Relaxed structures: Pnma Pd3B(001) on Fm-3m TiN(100)

2 cells of Pd3B(001) on 9 of TiN(100), with [1-10] along [011]; the film is strained by +1.1% and −4.3% in the plane and +2.3% along its normal. The learned potential PET-MAD placed the film on the substrate, for up to three pairs of terminations. DFT then relaxed up to 6 Å on each side of the interface, with the rest of the substrate held and the rest of the film rigid, and the same atoms of each slab alone.

The strained slab of Pnma Pd3B(001) alone (20 B and 60 Pd atoms), relaxed in r2SCAN+rVV10:
80
Lattice="-8.9787 0 0 -2.9929 -8.9787 0 0 0 24" pbc="T T F"
Pd -5.088 -7.83 6.692
B -8.387 -5.362 6.701
Pd -4.021 -5.186 6.683
Pd -10.326 -4.977 6.712
Pd -8.081 -3.341 6.692
B -2.401 -0.873 6.702
Pd -7.014 -0.696 6.683
Pd -4.34 -0.488 6.712
Pd -8.765 -7.25 7.387
Pd -6.55 -5.619 7.403
Pd -2.779 -2.761 7.388
Pd -0.564 -1.13 7.403
Pd -2.522 -7.42 7.559
Pd -5.515 -2.93 7.559
B -6.775 -7.714 7.964
B -9.767 -3.225 7.964
B -10.491 -8.969 8.529
B -4.505 -4.48 8.529
Pd -8.747 -4.834 9.034
Pd -2.761 -0.344 9.034
Pd -4.661 -6.631 9.162
Pd -2.544 -4.987 9.179
Pd -7.654 -2.141 9.162
Pd -5.537 -0.498 9.179
Pd -3.172 -8.886 9.904
Pd -10.013 -7.234 9.911
Pd -6.165 -4.396 9.904
Pd -4.027 -2.745 9.911
Pd -7.242 -7.081 9.988
Pd -1.257 -2.591 9.988
B -3.001 -6.775 10.506
B -5.994 -2.286 10.506
B -8.254 -5.491 11.035
B -2.268 -1.002 11.035
Pd -4.014 -5.178 11.527
Pd -7.007 -0.689 11.527
Pd -5.094 -7.866 11.615
Pd -10.222 -5.013 11.626
Pd -8.087 -3.377 11.615
Pd -4.235 -0.524 11.626
Pd -8.725 -7.261 12.371
Pd -6.59 -5.611 12.385
Pd -2.74 -2.772 12.371
Pd -0.604 -1.122 12.385
Pd -2.511 -7.43 12.479
Pd -5.504 -2.94 12.479
B -6.759 -7.72 12.962
B -9.752 -3.23 12.962
B -4.494 -4.542 13.511
B -7.487 -0.053 13.511
Pd -8.75 -4.834 14
Pd -2.764 -0.344 14
Pd -4.669 -6.643 14.075
Pd -2.533 -4.986 14.091
Pd -7.662 -2.153 14.075
Pd -5.526 -0.497 14.091
Pd -3.176 -8.881 14.845
Pd -10.031 -7.228 14.818
Pd -6.169 -4.392 14.845
Pd -4.046 -2.739 14.818
Pd -7.257 -7.071 14.951
Pd -1.272 -2.582 14.951
B -3.014 -6.736 15.457
B -6.007 -2.247 15.457
B -8.272 -5.442 16.006
B -2.286 -0.953 16.006
Pd -4.016 -5.196 16.451
Pd -7.009 -0.707 16.451
Pd -5.059 -7.852 16.599
Pd -10.251 -5.013 16.643
Pd -8.052 -3.362 16.599
Pd -4.265 -0.524 16.643
B -6.887 -7.619 17.319
Pd -2.516 -7.45 17.303
Pd -8.825 -7.24 17.273
Pd -6.601 -5.592 17.314
B -9.88 -3.13 17.319
Pd -5.509 -2.961 17.303
Pd -2.84 -2.75 17.273
Pd -0.615 -1.103 17.314
